Relaxed structures from a DFT study of Mo4O11 (P21/c)

They can include metastable forms and reference structures, such as a clean host or a free molecule. Learned potentials proposed many of the starting structures, and made any amorphous part.

A crystal (16 Mo and 44 O atoms), relaxed in rev-vdW-DF2:
60
Lattice="6.7106 0 -0.0448 0 5.468 0 -1.7148 0 24.6122" pbc="T T T"
O 5.22 4.062 0.602
Mo 2.022 1.18 1.046
O 2.799 5.062 1.275
O 3.175 2.428 1.498
O 0.637 1.282 2.138
Mo 4.223 4.02 2.47
O 5.061 0.052 2.945
O 5.336 2.803 3.107
O 3.003 3.983 3.786
Mo 6.383 1.248 3.962
O 0.63 5.262 4.518
O 0.818 2.494 4.66
O 5.201 1.262 5.359
Mo 1.86 3.99 5.411
O 2.847 5.452 6.067
O 3.006 2.718 6.194
Mo 3.993 1.256 6.851
O 0.652 3.996 6.902
O 5.035 5.228 7.601
O 5.223 2.528 7.743
Mo -0.53 3.982 8.299
O 2.85 1.249 8.476
O 0.517 0.069 9.154
O 0.793 2.786 9.317
Mo 1.63 1.286 9.791
O 5.216 4.016 10.123
O 2.678 5.162 10.763
O 3.054 2.328 10.986
Mo 3.831 3.914 11.215
O 0.633 1.328 11.659
O 4.362 4.14 12.908
Mo 1.164 1.554 13.352
O 1.941 3.14 13.581
O 2.317 0.306 13.804
O -0.221 1.452 14.445
Mo 3.365 4.182 14.776
O 4.203 2.682 15.251
O 4.479 5.399 15.414
O 2.145 4.219 16.092
Mo 5.526 1.486 16.268
O -0.228 2.94 16.824
O -0.039 0.24 16.966
O 4.344 1.472 17.665
Mo 1.002 4.212 17.717
O 1.99 2.75 18.373
O 2.148 0.016 18.5
Mo 3.136 1.478 19.157
O -0.206 4.206 19.208
O 4.178 2.974 19.907
O 4.366 0.206 20.049
Mo -1.387 4.22 20.605
O 1.993 1.485 20.782
O -0.341 2.665 21.46
O -0.065 5.416 21.623
Mo 0.773 1.448 22.097
O 4.359 4.186 22.429
O 1.821 3.04 23.069
O 2.197 0.406 23.292
Mo 2.974 4.288 23.522
O -0.224 1.406 23.965

A crystal (16 Mo and 44 O atoms), relaxed in rev-vdW-DF2:
60
Lattice="24.587 0 0 0 6.7603 0 0 0 5.4751" pbc="T T T"
O 0.064 0.068 0.096
O 12.357 3.312 0.096
O 9.297 0.927 0.186
O 21.591 2.453 0.186
O 3.148 4.579 0.16
O 15.441 5.561 0.16
Mo 5.049 0.857 1.283
Mo 17.343 2.523 1.283
Mo 14.439 0.126 1.377
O 22.281 0.111 1.358
O 16.335 1.069 1.418
Mo 20.968 1.329 1.406
Mo 8.675 2.051 1.406
O 4.041 2.311 1.418
Mo 2.146 3.254 1.377
O 9.987 3.269 1.358
O 0.753 4.447 1.388
Mo 11.578 4.453 1.38
O 13.047 5.694 1.388
Mo 23.872 5.687 1.38
O 6.797 1.171 1.45
O 19.09 2.209 1.45
O 7.535 3.508 2.437
O 19.829 6.632 2.437
O 16.857 3.667 2.521
O 4.563 6.473 2.521
O 13.785 1.265 2.629
O 1.491 2.115 2.629
O 22.957 4.479 2.668
O 10.664 5.662 2.668
O 12.23 3.448 2.833
O 24.523 6.693 2.833
O 9.146 1.199 2.898
O 21.439 2.181 2.898
O 2.996 4.307 2.924
O 15.29 5.833 2.924
Mo 7.244 4.238 4.02
Mo 19.538 5.903 4.02
Mo 0.715 1.073 4.117
O 11.54 1.067 4.126
Mo 13.009 2.307 4.117
O 23.834 2.314 4.126
O 14.6 3.491 4.095
Mo 22.441 3.506 4.114
Mo 15.912 4.709 4.143
Mo 3.619 5.431 4.143
O 2.306 6.649 4.095
Mo 10.148 6.635 4.114
O 20.546 4.45 4.156
O 5.497 4.551 4.188
O 17.79 5.589 4.188
O 8.252 5.691 4.156
O 4.758 0.128 5.174
O 17.052 3.252 5.174
O 20.024 0.287 5.259
O 7.73 3.093 5.259
O 13.923 1.098 5.405
O 1.63 2.282 5.405
O 23.096 4.645 5.367
O 10.802 5.495 5.367

A crystal (16 Mo and 44 O atoms), relaxed in rev-vdW-DF2:
60
Lattice="24.6215 0 0 0 5.5108 0 0 0 6.7882" pbc="T T T"
O 0 0 0
O 0 2.755 0
O 4.663 2.801 0.056
O 2.3 4.133 0.109
Mo 10.173 4.133 0.13
O 4.663 5.465 0.056
Mo 19.561 4.133 0.895
O 8.259 4.133 1.039
O 13.059 1.378 1.066
Mo 23.909 1.378 1.075
O 15.374 2.766 1.071
O 15.374 5.5 1.071
O 10.752 2.776 1.191
O 17.802 4.133 1.194
O 10.752 5.49 1.191
Mo 3.61 4.133 1.331
Mo 15.921 4.133 2.063
O 23.063 2.776 2.203
O 5.491 4.133 2.2
O 23.063 5.49 2.203
O 0.748 1.378 2.328
Mo 11.598 1.378 2.319
O 3.063 2.766 2.323
O 3.063 5.5 2.323
O 20.57 4.133 2.355
Mo 7.25 4.133 2.499
O 16.973 2.801 3.338
O 14.611 4.133 3.285
Mo 22.484 4.133 3.264
O 16.973 5.465 3.338
O 7.648 0.046 3.45
O 12.311 0 3.394
O 7.648 2.71 3.45
O 12.311 2.755 3.394
Mo 2.138 1.378 3.524
O 10.011 1.378 3.503
Mo 17.372 1.378 4.289
O 4.052 1.378 4.434
O 21.559 0.011 4.465
O 21.559 2.744 4.465
Mo 13.023 4.133 4.469
O 23.873 4.133 4.46
O 1.559 0.021 4.585
O 19.13 1.378 4.589
O 1.559 2.735 4.585
Mo 8.7 1.378 4.725
Mo 21.011 1.378 5.458
O 13.87 0.021 5.597
O 6.82 1.378 5.594
O 13.87 2.735 5.597
O 9.248 0.011 5.717
O 16.363 1.378 5.749
O 9.248 2.744 5.717
Mo 0.713 4.133 5.713
O 11.563 4.133 5.722
Mo 5.061 1.378 5.894
O 19.959 0.046 6.733
Mo 14.449 1.378 6.658
O 22.322 1.378 6.679
O 19.959 2.71 6.733
